Relaxed surfaces of As2Te2Se (R-3m)

Miller indices refer to the conventional cell with roughly a = 4.0 Å, c = 31.2 Å. A slab's termination, or an adsorbate's site, needn't be the most stable one. Unless it was free, the lattice is the bulk crystal's, which may come from another functional.

A (0001) slab (4 As, 2 Se and 4 Te atoms), relaxed in r2SCAN+rVV10:
10
Lattice="3.9807 0 0 -1.9904 3.4474 0 0 0 30.6003" pbc="T T F"
Te 0 0 7.156
As 1.99 1.149 8.758
Se 0 2.298 10.419
As 0 0 12.072
Te 1.99 1.149 13.687
Te 0 2.298 16.913
As 0 0 18.528
Se 1.99 1.149 20.181
As 0 2.298 21.842
Te 0 0 23.444

A (0001) slab (6 As, 3 Se and 6 Te atoms), relaxed in r2SCAN+rVV10 with the first 5 atoms held:
15
Lattice="3.9807 0 0 -1.9904 3.4474 0 0 0 40.3172" pbc="T T F"
Te 0 2.298 16.847
As 0 0 18.483
Se 1.99 1.149 20.159
As 0 2.298 21.834
Te 0 0 23.47
Te 0 0 7.055
As 1.99 1.149 8.658
Se 0 2.298 10.319
As 0 0 11.973
Te 1.99 1.149 13.588
Te 1.99 1.149 26.73
As 0 2.298 28.345
Se 0 0 29.998
As 1.99 1.149 31.66
Te 0 2.298 33.262
